Relaxed surfaces of Hf5C6W2O2 (R-3m)

Miller indices refer to the conventional cell with roughly a = 3.2 Å, c = 59.4 Å. A slab's termination, or an adsorbate's site, needn't be the most stable one. Unless it was free, the lattice is the bulk crystal's, which may come from another functional.

A (0001) slab with C6Hf5W2 beyond the crystal's formula (C24Hf20O6W8), relaxed in r2SCAN:
58
Lattice="3.2202 0 0 0 5.5776 0 0 0 52.4179" pbc="T T F"
O 0 5.573 7.474
Hf 0 1.76 8.549
Hf 1.61 4.633 8.461
C 1.61 0.881 9.778
C 0 3.677 9.777
Hf 1.61 2.759 11.166
Hf 0 5.519 11.229
C 0 1.818 12.484
C 1.61 4.608 12.548
W 1.61 0.995 13.715
W 0 3.605 13.666
C 0 5.576 14.917
C 1.61 2.754 14.958
Hf 1.61 4.629 16.24
Hf 0 1.843 16.346
C 1.61 0.897 17.643
C 0 3.719 17.598
W 0 5.489 18.84
W 1.61 2.86 18.869
C 0 1.862 20.026
C 1.61 4.643 20.082
Hf 1.61 0.93 21.378
Hf 0 3.72 21.414
C 0 0.003 22.756
C 1.61 2.788 22.756
Hf 0 1.859 24.131
Hf 1.61 4.652 24.141
O 1.61 0.932 25.069
O 0 3.719 25.071
O 0 1.857 27.349
O 1.61 4.648 27.347
Hf 1.61 0.93 28.287
Hf 0 3.715 28.277
C 0 0.001 29.662
C 1.61 2.786 29.662
Hf 0 1.859 31.04
Hf 1.61 4.646 31.003
C 0 3.723 32.336
C 1.61 0.927 32.392
W 0 5.507 33.549
W 1.61 2.878 33.578
C 0 1.892 34.775
C 1.61 4.647 34.82
Hf 1.61 0.946 36.072
Hf 0 3.737 36.178
C 0 0.035 37.46
C 1.61 2.791 37.5
W 0 1.794 38.703
W 1.61 4.762 38.752
C 1.61 0.971 39.934
C 0 3.759 39.87
Hf 1.61 2.848 41.189
Hf 0 0.03 41.252
C 0 1.907 42.64
C 1.61 4.689 42.641
Hf 1.61 1.029 43.868
Hf 0 3.734 43.956
O 1.61 2.793 44.944

A (0001) slab with C4Hf5W2O2 beyond the crystal's formula (C22Hf20O8W8), relaxed in r2SCAN:
58
Lattice="3.2202 0 0 0 5.5776 0 0 0 52.4179" pbc="T T F"
O 0 0.313 7.383
O 1.61 3.07 7.621
Hf 1.61 4.968 8.238
Hf 0 2.042 8.597
C 1.61 1.041 9.784
Hf 0 5.575 11.126
Hf 1.61 2.71 11.362
C 1.61 4.627 12.434
C 0 1.794 12.54
W 1.61 0.763 13.69
W 0 3.816 13.71
C 1.61 2.788 14.911
C 0 5.551 14.973
Hf 0 1.852 16.238
Hf 1.61 4.641 16.343
C 1.61 0.938 17.606
C 0 3.69 17.646
W 1.61 2.708 18.845
W 0 0.061 18.875
C 1.61 4.65 20.032
C 0 1.853 20.083
Hf 1.61 0.931 21.418
Hf 0 3.719 21.386
C 1.61 2.79 22.762
C 0 5.575 22.761
Hf 0 1.862 24.145
Hf 1.61 4.647 24.138
O 1.61 0.928 25.076
O 0 3.719 25.074
O 0 1.861 27.342
O 1.61 4.647 27.344
Hf 1.61 0.927 28.273
Hf 0 3.72 28.28
C 1.61 2.791 29.657
C 0 5.577 29.656
Hf 0 1.858 31
Hf 1.61 4.648 31.032
C 1.61 0.936 32.335
C 0 3.716 32.386
W 1.61 2.728 33.543
W 0 0.081 33.573
C 0 1.851 34.812
C 1.61 4.677 34.772
Hf 0 3.726 36.075
Hf 1.61 0.937 36.18
C 1.61 2.816 37.445
C 0 0 37.507
W 0 2.025 38.728
W 1.61 4.55 38.708
C 1.61 0.995 39.878
C 0 3.739 39.984
Hf 0 0.079 41.056
Hf 1.61 2.791 41.292
C 0 1.748 42.633
Hf 1.61 0.747 43.82
Hf 0 3.398 44.18
O 0 5.296 44.797
O 1.61 2.476 45.035

A (0001) slab with C2HfW2 beyond the crystal's formula (C8Hf6O2W4), relaxed in r2SCAN:
20
Lattice="3.2202 0 0 -1.6101 2.7888 0 0 0 39.9978" pbc="T T F"
W 0 0 7.57
C 0 1.859 8.657
Hf 1.61 0.93 10.05
C 0 0 11.407
W 0 1.859 12.656
C 1.61 0.93 13.838
Hf 0 0 15.197
C 0 1.859 16.55
Hf 1.61 0.93 17.93
O 0 0 18.864
O 1.61 0.93 21.134
Hf 0 0 22.068
C 0 1.859 23.448
Hf 1.61 0.93 24.801
C 0 0 26.16
W 0 1.859 27.342
C 1.61 0.93 28.591
Hf 0 0 29.948
C 0 1.859 31.341
W 1.61 0.93 32.428
